Relaxed structures: PbAt2

In PbAt2, every Pb atom was replaced by Cd or Sn. Each began in the structure of PbAt2, and the atoms and the lattice relaxed within its symmetry.

PbAt2 (R-3m), relaxed in r2SCAN+rVV10 (our DFT code):
{"group": "R-3m", "cell": {"a": 4.61, "c": 43.635}, "sites": [["At", "6c", 0, 0, 0.2051], ["At", "6c", 0, 0, 0.3711], ["Pb", "6c", 0, 0, 0.083]]}

PbAt2 (R-3m), relaxed in rVV10 (our DFT code):
{"group": "R-3m", "cell": {"a": 4.665, "c": 43.2}, "sites": [["At", "6c", 0, 0, 0.204], ["At", "6c", 0, 0, 0.3697], ["Pb", "6c", 0, 0, 0.0828]]}

PbAt2 (R-3m), relaxed in LDA (CP2K):
{"group": "R-3m", "cell": {"a": 4.511, "c": 42.524}, "sites": [["At", "6c", 0, 0, 0.2047], ["At", "6c", 0, 0, 0.3702], ["Pb", "6c", 0, 0, 0.0827]]}

CdAt2 (R-3m), relaxed in r2SCAN+rVV10 (our DFT code):
{"group": "R-3m", "cell": {"a": 4.353, "c": 42.422}, "sites": [["At", "6c", 0, 0, 0.208], ["At", "6c", 0, 0, 0.3744], ["Cd", "6c", 0, 0, 0.0832]]}

CdAt2 (R-3m), relaxed in rVV10 (our DFT code):
{"group": "R-3m", "cell": {"a": 4.427, "c": 41.94}, "sites": [["At", "6c", 0, 0, 0.207], ["At", "6c", 0, 0, 0.373], ["Cd", "6c", 0, 0, 0.083]]}

CdAt2 (R-3m), relaxed in LDA (CP2K):
{"group": "R-3m", "cell": {"a": 4.315, "c": 41.443}, "sites": [["At", "6c", 0, 0, 0.2077], ["At", "6c", 0, 0, 0.3736], ["Cd", "6c", 0, 0, 0.0829]]}

SnAt2 (R-3m), relaxed in rVV10 (our DFT code):
{"group": "R-3m", "cell": {"a": 4.602, "c": 43.012}, "sites": [["At", "6c", 0, 0, 0.2044], ["At", "6c", 0, 0, 0.3701], ["Sn", "6c", 0, 0, 0.0828]]}

SnAt2 (R-3m), relaxed in LDA (CP2K):
{"group": "R-3m", "cell": {"a": 4.483, "c": 42.21}, "sites": [["At", "6c", 0, 0, 0.205], ["At", "6c", 0, 0, 0.3704], ["Sn", "6c", 0, 0, 0.0827]]}

SnAt2 (R-3m), held on the lattice of PbAt2, relaxed in r2SCAN+rVV10 (our DFT code):
{"group": "R-3m", "cell": {"a": 4.61, "c": 43.633}, "sites": [["At", "6c", 0, 0, 0.2064], ["At", "6c", 0, 0, 0.3723], ["Sn", "6c", 0, 0, 0.0829]]}

SnAt2 (R-3m), held on the lattice of PbAt2, relaxed in rVV10 (our DFT code):
{"group": "R-3m", "cell": {"a": 4.666, "c": 43.201}, "sites": [["At", "6c", 0, 0, 0.2051], ["At", "6c", 0, 0, 0.3707], ["Sn", "6c", 0, 0, 0.0828]]}

SnAt2 (R-3m), held on the lattice of PbAt2, relaxed in LDA (CP2K):
{"group": "R-3m", "cell": {"a": 4.511, "c": 42.525}, "sites": [["At", "6c", 0, 0, 0.2056], ["At", "6c", 0, 0, 0.3709], ["Sn", "6c", 0, 0, 0.0826]]}
